Relaxed structures from a DFT study of Si substituting for Al at the coincidence interface of NiAl(110) with Ru(0001)

They can include metastable forms and reference structures, such as a clean host or a free molecule. Learned potentials proposed many of the starting structures, and made any amorphous part.

A periodic cell (Al55Ni56Ru60Si), relaxed in r2SCAN with the first 31 atoms held:
172
Lattice="0 8.0993 0 -11.4542 -4.0497 0 -1.27 0 22.9982" pbc="T T T"
Ru -9.828 -2.694 18.972
Ru -12.131 -1.323 18.952
Ru -7.493 -1.332 18.971
Ru -9.79 0.001 18.965
Ru -5.289 0.001 19.039
Ru -12.131 1.324 18.952
Ru -7.493 1.334 18.971
Ru -2.93 1.272 18.964
Ru -9.828 2.695 18.972
Ru -5.188 2.766 18.962
Ru -12.036 4.05 19.011
Ru -7.566 4.05 18.987
Ru -5.188 5.334 18.962
Ru -2.93 6.829 18.964
Ru -2.924 4.05 19.089
Al -11.429 -2.161 21.174
Al -8.602 -2.043 21.175
Ni -7.287 0.001 21.225
Ni -4.118 0.001 21.246
Ni -1.669 0.001 21.24
Al -5.777 1.871 21.181
Al -8.602 2.044 21.175
Al -11.429 2.162 21.174
Al -2.874 2.252 21.186
Ni -9.928 4.05 21.223
Ni -4.55 4.05 21.21
Ni -1.196 4.05 21.193
Al -2.874 5.849 21.186
Al -5.777 6.229 21.181
Ni -10.062 0.001 21.402
Ni -7.091 4.05 21.38
Ni -8.771 -2.046 0.238
Ni -5.894 -2.006 0.24
Al -4.448 0.001 0.223
Ni -8.769 2.048 0.238
Ni -5.894 2.008 0.24
Ni -3.035 2.036 0.208
Ni -0.177 2.038 0.207
Al -10.224 4.05 0.205
Al -1.606 4.05 0.218
Ni -3.032 6.066 0.21
Ni -0.179 6.065 0.207
Al -10.207 0.002 0.302
Al -7.33 0 0.283
Al -1.611 0.002 0.307
Al -7.322 4.051 0.265
Al -4.456 4.051 0.314
Al -10.203 -2.029 2.27
Al -7.333 -2.024 2.281
Ni -8.766 0.001 2.295
Ni -5.888 0.001 2.272
Ni -3.045 0.001 2.296
Ni -0.171 0.001 2.288
Al -10.203 2.031 2.27
Al -7.333 2.026 2.281
Al -4.464 2.021 2.276
Al -1.607 2.026 2.265
Ni -8.776 4.051 2.257
Ni -5.902 4.051 2.294
Ni -3.024 4.05 2.28
Ni -0.188 4.051 2.277
Al -4.464 6.079 2.276
Al -1.607 6.075 2.265
Ni -11.632 -2.027 4.298
Ni -8.772 -2.024 4.306
Al -10.203 -0.001 4.302
Al -7.327 -0.001 4.312
Al -4.467 0 4.326
Al -1.606 0 4.312
Ni -11.632 2.026 4.299
Ni -8.772 2.022 4.305
Ni -5.897 2.027 4.312
Ni -3.036 2.021 4.303
Al -10.204 4.049 4.312
Al -7.343 4.049 4.306
Al -4.463 4.049 4.305
Al -1.608 4.049 4.295
Ni -5.897 6.072 4.311
Ni -3.036 6.078 4.303
Al -10.212 -2.034 6.339
Al -7.339 -2.025 6.332
Ni -11.64 -0.002 6.31
Ni -8.78 -0.003 6.328
Al -10.211 2.029 6.338
Al -7.34 2.02 6.332
Al -4.459 2.015 6.341
Al -1.605 2.04 6.326
Ni -8.783 4.047 6.333
Ni -5.89 4.047 6.323
Ni -3.026 4.048 6.324
Al -4.459 6.08 6.34
Al -1.604 6.055 6.326
Ni -5.902 -0.002 6.36
Ni -2.994 -0.003 6.392
Ni -11.667 4.047 6.387
Al -10.233 -0.003 8.295
Si -1.596 -0.004 8.296
Al -7.342 4.047 8.309
Al -4.442 4.045 8.312
Ni -11.682 -2.078 8.405
Ni -8.781 -2.041 8.376
Al -7.361 -0.003 8.364
Al -4.468 -0.002 8.388
Ni -8.782 2.036 8.375
Ni -5.9 2.002 8.363
Ni -2.987 1.991 8.393
Ni -11.679 2.071 8.406
Al -10.195 4.048 8.387
Al -1.598 4.048 8.386
Ni -5.897 6.091 8.362
Ni -2.989 6.103 8.391
Ni -2.842 -0.002 10.246
Ni -5.902 4.044 10.182
Ni -8.894 -0.005 10.266
Ni -11.868 4.05 10.313
Al -10.175 -2.218 10.413
Al -7.315 -1.965 10.423
Ni -11.38 0.001 10.388
Ni -5.947 -0.001 10.373
Al -4.498 1.924 10.425
Al -7.319 1.959 10.424
Al -10.174 2.217 10.413
Al -1.627 2.266 10.445
Ni -8.594 4.049 10.387
Ni -3.266 4.048 10.408
Al -1.629 5.834 10.444
Al -4.499 6.172 10.426
Ru -10.495 4.053 12.512
Ru -1.404 4.055 12.532
Ru -5.945 -1.35 12.626
Ru -10.565 -1.271 12.636
Ru -8.179 0.005 12.605
Ru -3.719 0.006 12.586
Ru -10.565 1.278 12.638
Ru -1.361 1.284 12.646
Ru -5.946 1.357 12.627
Ru -8.275 2.736 12.635
Ru -3.631 2.713 12.642
Ru -5.952 4.057 12.633
Ru -8.276 5.371 12.634
Ru -3.632 5.392 12.645
Ru -1.36 6.821 12.643
Ru -9.801 -2.692 14.733
Ru -12.09 -1.349 14.718
Ru -7.5 -1.349 14.739
Ru -9.764 0.004 14.725
Ru -5.225 0.004 14.746
Ru -2.92 1.342 14.717
Ru -12.089 1.355 14.718
Ru -7.499 1.355 14.741
Ru -9.802 2.698 14.733
Ru -5.203 2.714 14.728
Ru -7.5 4.055 14.715
Ru -5.202 5.394 14.732
Ru -2.92 6.764 14.715
Ru -12.061 4.051 14.782
Ru -2.924 4.051 14.775
Ru -3.704 0.001 16.834
Ru -10.533 4.051 16.842
Ru -1.391 4.052 16.815
Ru -5.963 -1.355 16.86
Ru -10.556 -1.338 16.872
Ru -8.253 0 16.876
Ru -10.556 1.34 16.875
Ru -1.386 1.344 16.882
Ru -5.961 1.358 16.861
Ru -8.265 2.703 16.863
Ru -3.668 2.698 16.877
Ru -5.991 4.05 16.884
Ru -8.264 5.398 16.865
Ru -3.667 5.405 16.878
Ru -1.386 6.758 16.881

A periodic cell (Al55Ni56Ru60Si), relaxed in r2SCAN with the first 31 atoms held:
172
Lattice="0 8.0993 0 -11.4542 -4.0497 0 -1.27 0 22.9982" pbc="T T T"
Ru -9.828 -2.694 18.972
Ru -12.131 -1.323 18.952
Ru -7.493 -1.332 18.971
Ru -9.79 0.001 18.965
Ru -5.289 0.001 19.039
Ru -12.131 1.324 18.952
Ru -7.493 1.334 18.971
Ru -2.93 1.272 18.964
Ru -9.828 2.695 18.972
Ru -5.188 2.766 18.962
Ru -12.036 4.05 19.011
Ru -7.566 4.05 18.987
Ru -5.188 5.334 18.962
Ru -2.93 6.829 18.964
Ru -2.924 4.05 19.089
Al -11.429 -2.161 21.174
Al -8.602 -2.043 21.175
Ni -7.287 0.001 21.225
Ni -4.118 0.001 21.246
Ni -1.669 0.001 21.24
Al -5.777 1.871 21.181
Al -8.602 2.044 21.175
Al -11.429 2.162 21.174
Al -2.874 2.252 21.186
Ni -9.928 4.05 21.223
Ni -4.55 4.05 21.21
Ni -1.196 4.05 21.193
Al -2.874 5.849 21.186
Al -5.777 6.229 21.181
Ni -10.062 0.001 21.402
Ni -7.091 4.05 21.38
Ni -8.776 -2.045 0.237
Ni -5.894 -2.005 0.239
Al -4.449 0.001 0.219
Ni -8.775 2.049 0.237
Ni -5.894 2.009 0.24
Ni -3.036 2.036 0.209
Ni -0.183 2.037 0.207
Al -10.227 4.05 0.205
Al -1.61 4.05 0.222
Ni -3.034 6.067 0.21
Ni -0.185 6.066 0.207
Al -10.215 0.003 0.301
Al -7.333 0.001 0.279
Al -1.613 0.003 0.306
Al -7.324 4.052 0.265
Al -4.456 4.052 0.317
Al -10.212 -2.028 2.269
Al -7.339 -2.024 2.273
Ni -8.774 0.002 2.286
Ni -5.892 0.002 2.261
Ni -3.049 0.002 2.288
Ni -0.177 0.002 2.283
Al -10.212 2.032 2.269
Al -7.338 2.028 2.274
Al -4.468 2.024 2.276
Al -1.613 2.028 2.272
Ni -8.783 4.052 2.261
Ni -5.905 4.052 2.3
Ni -3.03 4.051 2.293
Ni -0.196 4.052 2.284
Al -4.467 6.079 2.276
Al -1.613 6.075 2.272
Ni -11.636 -2.028 4.307
Ni -8.777 -2.019 4.295
Al -10.213 0.001 4.301
Al -7.332 0.001 4.295
Al -4.486 0.001 4.31
Al -1.617 0.001 4.308
Ni -11.635 2.03 4.307
Ni -8.778 2.021 4.294
Ni -5.911 2.034 4.301
Ni -3.049 2.027 4.312
Al -10.195 4.051 4.312
Al -7.355 4.051 4.307
Al -4.48 4.051 4.322
Al -1.613 4.051 4.311
Ni -5.911 6.068 4.3
Ni -3.049 6.075 4.312
Al -10.208 -2.032 6.341
Al -7.353 -2.007 6.314
Ni -11.638 0 6.33
Ni -8.779 0 6.307
Ni -3.064 -0.001 6.331
Al -10.207 2.031 6.34
Al -7.354 2.007 6.314
Al -4.485 2.024 6.339
Al -1.615 2.026 6.342
Ni -11.631 4.049 6.323
Ni -3.033 4.049 6.335
Al -4.485 6.075 6.338
Al -1.615 6.073 6.342
Ni -5.917 0 6.356
Ni -8.752 4.05 6.395
Ni -5.962 4.05 6.372
Al -10.203 -0.001 8.294
Al -1.62 -0.001 8.299
Al -4.459 4.049 8.311
Si -7.367 4.05 8.294
Ni -8.743 -2.097 8.387
Ni -11.645 -2.02 8.402
Al -7.373 0 8.368
Al -4.481 0.001 8.381
Ni -11.642 2.02 8.403
Ni -5.962 2.044 8.356
Ni -3.05 2.04 8.389
Ni -8.744 2.098 8.385
Al -10.253 4.051 8.391
Al -1.607 4.051 8.392
Ni -5.959 6.055 8.356
Ni -3.053 6.059 8.388
Ni -5.991 4.05 10.104
Ni -8.912 0.001 10.276
Ni -2.919 0.002 10.303
Ni -8.576 4.051 10.326
Al -10.183 -2.223 10.415
Ni -11.396 0.003 10.379
Ni -5.922 0.001 10.371
Al -4.54 1.967 10.424
Al -10.182 2.228 10.416
Al -1.647 2.239 10.419
Ni -11.892 4.052 10.386
Ni -3.278 4.051 10.407
Al -1.65 5.865 10.417
Al -4.539 6.135 10.425
Al -7.331 -1.927 10.451
Al -7.332 1.929 10.451
Ru -10.49 4.053 12.526
Ru -1.402 4.055 12.52
Ru -10.558 -1.268 12.635
Ru -5.939 -1.346 12.632
Ru -8.174 0.004 12.61
Ru -3.715 0.006 12.624
Ru -10.558 1.276 12.636
Ru -1.358 1.29 12.646
Ru -5.94 1.353 12.633
Ru -8.273 2.739 12.629
Ru -3.62 2.71 12.643
Ru -5.939 4.056 12.601
Ru -8.274 5.369 12.629
Ru -3.62 5.396 12.646
Ru -1.357 6.816 12.643
Ru -9.797 -2.692 14.733
Ru -7.498 -1.352 14.739
Ru -12.086 -1.347 14.716
Ru -9.761 0.004 14.729
Ru -2.915 1.344 14.725
Ru -12.086 1.353 14.716
Ru -7.496 1.359 14.741
Ru -9.798 2.698 14.733
Ru -5.199 2.716 14.723
Ru -7.491 4.054 14.706
Ru -5.199 5.391 14.726
Ru -2.916 6.762 14.723
Ru -5.225 0.004 14.754
Ru -12.058 4.052 14.779
Ru -2.92 4.051 14.774
Ru -3.703 0.001 16.838
Ru -10.532 4.051 16.843
Ru -1.389 4.053 16.814
Ru -5.961 -1.357 16.861
Ru -10.554 -1.338 16.872
Ru -8.25 0 16.876
Ru -10.554 1.34 16.874
Ru -1.383 1.345 16.883
Ru -5.96 1.36 16.862
Ru -8.263 2.705 16.861
Ru -3.667 2.699 16.877
Ru -5.989 4.05 16.883
Ru -8.262 5.396 16.863
Ru -3.666 5.403 16.877
Ru -1.383 6.757 16.882

A periodic cell (Al55Ni56Ru60Si), relaxed in r2SCAN with the first 31 atoms held:
172
Lattice="0 8.0993 0 -11.4542 -4.0497 0 -1.27 0 22.9982" pbc="T T T"
Ru -9.828 -2.694 18.972
Ru -12.131 -1.323 18.952
Ru -7.493 -1.332 18.971
Ru -9.79 0.001 18.965
Ru -5.289 0.001 19.039
Ru -12.131 1.324 18.952
Ru -7.493 1.334 18.971
Ru -2.93 1.272 18.964
Ru -9.828 2.695 18.972
Ru -5.188 2.766 18.962
Ru -12.036 4.05 19.011
Ru -7.566 4.05 18.987
Ru -5.188 5.334 18.962
Ru -2.93 6.829 18.964
Ru -2.924 4.05 19.089
Al -11.429 -2.161 21.174
Al -8.602 -2.043 21.175
Ni -7.287 0.001 21.225
Ni -4.118 0.001 21.246
Ni -1.669 0.001 21.24
Al -5.777 1.871 21.181
Al -8.602 2.044 21.175
Al -11.429 2.162 21.174
Al -2.874 2.252 21.186
Ni -9.928 4.05 21.223
Ni -4.55 4.05 21.21
Ni -1.196 4.05 21.193
Al -2.874 5.849 21.186
Al -5.777 6.229 21.181
Ni -10.062 0.001 21.402
Ni -7.091 4.05 21.38
Ni -8.77 -2.046 0.238
Ni -5.89 -2.005 0.239
Al -4.445 0.001 0.217
Ni -8.768 2.049 0.238
Ni -5.89 2.008 0.24
Ni -3.029 2.035 0.209
Ni -0.173 2.037 0.207
Al -10.219 4.05 0.204
Al -1.602 4.05 0.223
Ni -3.027 6.068 0.21
Ni -0.175 6.066 0.207
Al -10.207 0.003 0.305
Al -7.33 0.001 0.28
Al -1.606 0.003 0.303
Al -7.318 4.052 0.265
Al -4.45 4.052 0.317
Al -10.197 -2.027 2.274
Al -7.328 -2.024 2.277
Ni -8.762 0.002 2.296
Ni -5.883 0.002 2.26
Ni -3.037 0.002 2.278
Ni -0.163 0.002 2.277
Al -10.197 2.031 2.274
Al -7.327 2.027 2.277
Al -4.457 2.024 2.272
Al -1.599 2.029 2.267
Ni -8.769 4.052 2.257
Ni -5.896 4.051 2.301
Ni -3.016 4.051 2.297
Ni -0.182 4.052 2.29
Al -4.456 6.079 2.272
Al -1.599 6.074 2.267
Ni -11.626 -2.022 4.306
Ni -8.755 -2.022 4.306
Al -10.192 0 4.311
Al -7.313 0.001 4.306
Al -4.467 0.001 4.298
Al -1.596 0.001 4.299
Ni -11.626 2.023 4.307
Ni -8.755 2.023 4.306
Ni -5.891 2.033 4.302
Ni -3.027 2.024 4.301
Al -10.189 4.05 4.3
Al -7.328 4.05 4.316
Al -4.453 4.051 4.314
Al -1.607 4.05 4.323
Ni -5.891 6.068 4.3
Ni -3.027 6.077 4.3
Al -10.193 -2.028 6.337
Al -7.318 -2.027 6.333
Ni -11.631 -0.001 6.327
Ni -8.742 -0.001 6.325
Ni -3.027 -0.001 6.313
Al -10.193 2.027 6.337
Al -7.319 2.026 6.333
Al -4.451 2.004 6.32
Al -1.601 2.03 6.344
Ni -11.624 4.048 6.325
Ni -8.776 4.049 6.331
Al -4.451 6.094 6.319
Al -1.601 6.068 6.345
Ni -5.882 -0.001 6.355
Ni -5.841 4.049 6.375
Ni -3.057 4.048 6.398
Al -10.187 -0.002 8.295
Al -1.604 -0.002 8.298
Al -7.352 4.049 8.307
Si -4.444 4.047 8.301
Ni -11.625 -2.024 8.4
Ni -8.756 -2.04 8.374
Al -7.318 -0.001 8.357
Al -4.427 0 8.393
Ni -11.621 2.022 8.402
Ni -8.757 2.039 8.373
Ni -5.843 2.044 8.357
Ni -3.064 2.096 8.4
Al -10.207 4.05 8.386
Al -1.562 4.05 8.395
Ni -3.067 6 8.399
Ni -5.841 6.053 8.357
Ni -5.835 4.05 10.108
Ni -8.842 -0.001 10.258
Ni -2.837 0.003 10.327
Ni -3.271 4.05 10.341
Al -10.148 -2.207 10.414
Al -7.286 -1.986 10.422
Ni -11.353 0.003 10.39
Ni -5.955 0.001 10.373
Al -7.288 1.987 10.423
Al -10.146 2.211 10.415
Al -1.61 2.248 10.418
Ni -11.833 4.051 10.369
Ni -8.584 4.051 10.387
Al -1.612 5.856 10.415
Al -4.493 1.904 10.452
Al -4.491 6.198 10.453
Ru -10.493 4.053 12.536
Ru -1.409 4.055 12.51
Ru -10.57 -1.271 12.639
Ru -5.954 -1.347 12.631
Ru -8.186 0.005 12.611
Ru -3.728 0.006 12.62
Ru -10.57 1.279 12.641
Ru -1.371 1.286 12.641
Ru -5.954 1.354 12.632
Ru -8.281 2.73 12.635
Ru -3.629 2.718 12.638
Ru -5.963 4.056 12.6
Ru -8.282 5.377 12.635
Ru -3.63 5.387 12.64
Ru -1.371 6.82 12.638
Ru -9.804 -2.691 14.737
Ru -12.095 -1.348 14.716
Ru -7.504 -1.349 14.743
Ru -9.769 0.004 14.727
Ru -2.924 1.345 14.722
Ru -12.095 1.354 14.716
Ru -7.503 1.356 14.745
Ru -9.806 2.697 14.736
Ru -5.207 2.717 14.719
Ru -7.503 4.054 14.711
Ru -5.208 5.39 14.722
Ru -2.924 6.76 14.72
Ru -5.232 0.004 14.755
Ru -12.067 4.052 14.777
Ru -2.925 4.051 14.775
Ru -3.707 0.001 16.838
Ru -10.537 4.051 16.844
Ru -1.393 4.052 16.814
Ru -5.964 -1.357 16.861
Ru -10.559 -1.338 16.873
Ru -8.256 0 16.877
Ru -10.559 1.339 16.875
Ru -1.387 1.345 16.882
Ru -5.963 1.36 16.862
Ru -8.267 2.704 16.863
Ru -3.671 2.699 16.876
Ru -5.993 4.05 16.882
Ru -8.266 5.397 16.865
Ru -3.67 5.403 16.876
Ru -1.388 6.757 16.881

A periodic cell (Al55Ni56Ru60Si), relaxed in r2SCAN with the first 31 atoms held:
172
Lattice="0 8.0993 0 -11.4542 -4.0497 0 -1.27 0 22.9982" pbc="T T T"
Ru -9.828 -2.694 18.972
Ru -12.131 -1.323 18.952
Ru -7.493 -1.332 18.971
Ru -9.79 0.001 18.965
Ru -5.289 0.001 19.039
Ru -12.131 1.324 18.952
Ru -7.493 1.334 18.971
Ru -2.93 1.272 18.964
Ru -9.828 2.695 18.972
Ru -5.188 2.766 18.962
Ru -12.036 4.05 19.011
Ru -7.566 4.05 18.987
Ru -5.188 5.334 18.962
Ru -2.93 6.829 18.964
Ru -2.924 4.05 19.089
Al -11.429 -2.161 21.174
Al -8.602 -2.043 21.175
Ni -7.287 0.001 21.225
Ni -4.118 0.001 21.246
Ni -1.669 0.001 21.24
Al -5.777 1.871 21.181
Al -8.602 2.044 21.175
Al -11.429 2.162 21.174
Al -2.874 2.252 21.186
Ni -9.928 4.05 21.223
Ni -4.55 4.05 21.21
Ni -1.196 4.05 21.193
Al -2.874 5.849 21.186
Al -5.777 6.229 21.181
Ni -10.062 0.001 21.402
Ni -7.091 4.05 21.38
Ni -8.767 -2.045 0.237
Ni -5.885 -2.005 0.24
Al -4.44 0.001 0.222
Ni -8.765 2.049 0.236
Ni -5.884 2.009 0.24
Ni -3.024 2.036 0.208
Ni -0.172 2.037 0.207
Al -10.219 4.05 0.202
Al -1.596 4.05 0.221
Ni -3.022 6.067 0.21
Ni -0.174 6.066 0.207
Al -10.202 0.003 0.305
Al -7.324 0.001 0.283
Al -1.605 0.003 0.306
Al -7.315 4.052 0.26
Al -4.444 4.052 0.312
Ni -8.764 4.052 2.246
Al -10.191 -2.026 2.27
Al -7.319 -2.022 2.273
Ni -8.755 0.002 2.3
Ni -5.873 0.002 2.275
Ni -3.029 0.002 2.293
Ni -0.158 0.002 2.279
Al -10.191 2.03 2.27
Al -7.319 2.026 2.273
Al -4.447 2.022 2.273
Al -1.593 2.028 2.271
Ni -5.886 4.052 2.285
Ni -3.007 4.051 2.285
Ni -0.174 4.052 2.289
Al -4.446 6.081 2.273
Al -1.593 6.075 2.271
Ni -11.609 -2.022 4.306
Ni -8.747 -2.017 4.295
Al -10.175 0.001 4.318
Al -7.3 0.001 4.313
Al -4.463 0.001 4.326
Al -1.585 0.001 4.31
Ni -11.609 2.024 4.306
Ni -8.747 2.019 4.294
Ni -5.878 2.033 4.297
Ni -3.021 2.02 4.311
Al -10.174 4.051 4.295
Al -7.325 4.051 4.288
Al -4.441 4.051 4.301
Al -1.591 4.05 4.309
Ni -5.878 6.069 4.296
Ni -3.021 6.081 4.311
Al -10.172 -2.024 6.334
Al -7.306 -2.04 6.309
Ni -11.623 0 6.321
Ni -3.017 -0.001 6.336
Al -10.172 2.024 6.333
Al -7.306 2.04 6.309
Al -4.446 2.015 6.344
Al -1.581 2.025 6.343
Ni -11.585 4.049 6.325
Ni -8.752 4.049 6.328
Ni -5.871 4.049 6.302
Ni -3.013 4.049 6.333
Al -4.446 6.083 6.343
Al -1.581 6.073 6.343
Ni -8.69 -0.001 6.374
Ni -5.912 -0.001 6.427
Al -10.199 -0.001 8.287
Si -7.319 -0.001 8.339
Al -1.556 -0.002 8.302
Al -7.312 4.049 8.308
Al -4.447 4.048 8.307
Ni -11.597 -2.02 8.397
Ni -8.7 -1.997 8.358
Al -4.384 0.001 8.412
Ni -5.913 1.947 8.37
Ni -11.593 2.019 8.398
Ni -8.702 1.996 8.358
Ni -3 2.04 8.402
Al -10.161 4.05 8.381
Al -1.575 4.051 8.388
Ni -5.909 6.15 8.37
Ni -3.004 6.058 8.4
Ni -8.754 0 10.158
Ni -5.869 4.05 10.179
Ni -6.009 0.001 10.305
Al -10.109 -2.179 10.409
Al -7.282 -2.004 10.445
Ni -11.311 0.003 10.399
Ni -2.764 0.003 10.355
Al -4.477 1.901 10.429
Al -7.284 2.005 10.446
Al -10.108 2.183 10.409
Al -1.572 2.256 10.418
Ni -11.76 4.052 10.359
Ni -8.596 4.051 10.383
Ni -3.244 4.051 10.403
Al -1.575 5.849 10.416
Al -4.476 6.201 10.43
Ru -1.411 4.055 12.511
Ru -10.582 -1.275 12.645
Ru -5.954 -1.343 12.616
Ru -8.206 0.005 12.585
Ru -3.731 0.006 12.617
Ru -10.582 1.283 12.647
Ru -1.382 1.281 12.639
Ru -5.954 1.351 12.618
Ru -8.291 2.732 12.641
Ru -3.642 2.715 12.64
Ru -10.497 4.053 12.552
Ru -5.969 4.056 12.632
Ru -8.292 5.376 12.64
Ru -3.643 5.391 12.643
Ru -1.381 6.825 12.637
Ru -9.81 -2.691 14.742
Ru -12.103 -1.349 14.72
Ru -7.509 -1.345 14.733
Ru -9.774 0.003 14.722
Ru -2.929 1.346 14.723
Ru -12.102 1.355 14.72
Ru -7.508 1.352 14.736
Ru -9.811 2.697 14.742
Ru -5.213 2.713 14.722
Ru -7.51 4.055 14.719
Ru -5.213 5.394 14.725
Ru -2.929 6.76 14.722
Ru -5.238 0.004 14.75
Ru -12.071 4.052 14.775
Ru -2.931 4.051 14.775
Ru -3.71 0.002 16.835
Ru -10.541 4.051 16.845
Ru -1.397 4.053 16.816
Ru -5.968 -1.356 16.859
Ru -10.561 -1.337 16.873
Ru -8.258 0 16.874
Ru -10.562 1.339 16.875
Ru -1.39 1.344 16.883
Ru -5.967 1.359 16.859
Ru -8.269 2.702 16.863
Ru -3.674 2.698 16.877
Ru -5.995 4.05 16.885
Ru -8.269 5.4 16.865
Ru -3.673 5.404 16.877
Ru -1.391 6.758 16.882

A periodic cell (Al55Ni56Ru60Si), relaxed in r2SCAN with the first 31 atoms held:
172
Lattice="0 8.0993 0 -11.4542 -4.0497 0 -1.27 0 22.9982" pbc="T T T"
Ru -9.828 -2.694 18.972
Ru -12.131 -1.323 18.952
Ru -7.493 -1.332 18.971
Ru -9.79 0.001 18.965
Ru -5.289 0.001 19.039
Ru -12.131 1.324 18.952
Ru -7.493 1.334 18.971
Ru -2.93 1.272 18.964
Ru -9.828 2.695 18.972
Ru -5.188 2.766 18.962
Ru -12.036 4.05 19.011
Ru -7.566 4.05 18.987
Ru -5.188 5.334 18.962
Ru -2.93 6.829 18.964
Ru -2.924 4.05 19.089
Al -11.429 -2.161 21.174
Al -8.602 -2.043 21.175
Ni -7.287 0.001 21.225
Ni -4.118 0.001 21.246
Ni -1.669 0.001 21.24
Al -5.777 1.871 21.181
Al -8.602 2.044 21.175
Al -11.429 2.162 21.174
Al -2.874 2.252 21.186
Ni -9.928 4.05 21.223
Ni -4.55 4.05 21.21
Ni -1.196 4.05 21.193
Al -2.874 5.849 21.186
Al -5.777 6.229 21.181
Ni -10.062 0.001 21.402
Ni -7.091 4.05 21.38
Ni -8.772 -2.046 0.237
Ni -5.896 -2.005 0.239
Al -4.453 0.001 0.217
Ni -8.771 2.049 0.237
Ni -5.896 2.008 0.24
Ni -3.037 2.035 0.208
Ni -0.179 2.037 0.207
Al -10.224 4.05 0.2
Al -1.608 4.05 0.225
Ni -3.035 6.068 0.209
Ni -0.181 6.066 0.206
Al -10.212 0.002 0.306
Al -7.335 0.001 0.283
Al -1.614 0.002 0.301
Al -7.322 4.051 0.264
Al -4.455 4.052 0.318
Al -10.206 -2.026 2.269
Al -7.337 -2.024 2.281
Ni -8.772 0.002 2.301
Ni -5.893 0.001 2.268
Ni -3.051 0.001 2.276
Ni -0.172 0.002 2.267
Al -10.206 2.029 2.268
Al -7.337 2.026 2.281
Al -4.469 2.024 2.275
Al -1.611 2.029 2.264
Ni -8.778 4.051 2.251
Ni -5.904 4.051 2.299
Ni -3.029 4.05 2.3
Ni -0.191 4.051 2.296
Al -4.469 6.078 2.275
Al -1.611 6.073 2.264
Ni -11.636 -2.026 4.295
Ni -8.777 -2.016 4.306
Al -10.219 -0.001 4.323
Al -7.326 0 4.312
Al -4.484 0 4.307
Al -1.612 0 4.285
Ni -11.636 2.025 4.295
Ni -8.777 2.015 4.306
Ni -5.904 2.035 4.312
Ni -3.044 2.023 4.3
Al -10.2 4.05 4.291
Al -7.355 4.049 4.304
Al -4.459 4.05 4.325
Al -1.614 4.05 4.32
Ni -5.904 6.064 4.311
Ni -3.044 6.077 4.3
Al -10.219 -2.025 6.337
Al -7.347 -2.024 6.334
Ni -8.769 -0.002 6.322
Ni -3.048 -0.002 6.308
Al -10.219 2.021 6.337
Al -7.347 2.021 6.334
Al -4.466 2.024 6.34
Al -1.613 2.007 6.318
Ni -11.63 4.048 6.301
Ni -8.805 4.048 6.334
Ni -5.915 4.048 6.315
Al -4.466 6.072 6.34
Al -1.612 6.089 6.318
Ni -11.698 -0.002 6.394
Ni -5.896 -0.002 6.368
Ni -2.985 4.048 6.406
Al -10.198 -0.003 8.295
Al -1.607 -0.003 8.288
Al -7.363 4.048 8.308
Al -4.5 4.046 8.315
Ni -11.686 -1.968 8.398
Ni -8.793 -2.045 8.378
Al -7.366 -0.003 8.376
Al -4.43 -0.001 8.382
Ni -11.684 1.963 8.4
Ni -8.794 2.04 8.377
Ni -5.91 1.996 8.364
Ni -2.996 2.1 8.39
Al -10.249 4.049 8.379
Si -1.604 4.049 8.413
Ni -2.998 5.995 8.389
Ni -5.907 6.098 8.364
Ni -5.929 4.045 10.192
Ni -11.443 0.001 10.345
Ni -8.932 -0.003 10.293
Ni -2.882 -0.001 10.303
Al -10.191 -2.219 10.406
Al -7.328 -1.951 10.424
Ni -5.919 -0.001 10.365
Al -7.332 1.946 10.425
Al -4.511 1.945 10.418
Al -10.19 2.218 10.406
Al -1.639 2.229 10.433
Ni -11.872 4.05 10.375
Ni -8.615 4.049 10.38
Ni -3.225 4.048 10.366
Al -1.642 5.871 10.432
Al -4.512 6.151 10.42
Ru -10.488 4.053 12.531
Ru -1.401 4.054 12.536
Ru -10.561 -1.268 12.628
Ru -5.942 -1.35 12.625
Ru -8.172 0.004 12.61
Ru -3.72 0.006 12.614
Ru -10.561 1.276 12.629
Ru -5.942 1.356 12.626
Ru -8.272 2.738 12.632
Ru -3.623 2.714 12.633
Ru -5.948 4.057 12.637
Ru -8.273 5.369 12.632
Ru -3.624 5.391 12.636
Ru -1.357 6.817 12.649
Ru -1.358 1.288 12.652
Ru -9.799 -2.69 14.732
Ru -12.087 -1.348 14.716
Ru -7.498 -1.35 14.74
Ru -9.76 0.004 14.725
Ru -5.226 0.003 14.75
Ru -2.919 1.344 14.72
Ru -12.086 1.353 14.717
Ru -7.497 1.356 14.743
Ru -9.8 2.696 14.731
Ru -5.2 2.714 14.726
Ru -7.497 4.054 14.714
Ru -5.2 5.393 14.731
Ru -2.919 6.761 14.719
Ru -12.061 4.051 14.784
Ru -2.921 4.051 14.772
Ru -3.703 0.001 16.837
Ru -10.532 4.051 16.842
Ru -1.39 4.052 16.815
Ru -5.961 -1.356 16.861
Ru -10.555 -1.338 16.872
Ru -8.252 0 16.877
Ru -10.555 1.339 16.874
Ru -1.384 1.345 16.883
Ru -5.959 1.358 16.862
Ru -8.264 2.703 16.863
Ru -3.667 2.698 16.877
Ru -5.99 4.05 16.885
Ru -8.264 5.397 16.865
Ru -3.666 5.404 16.877
Ru -1.385 6.756 16.881
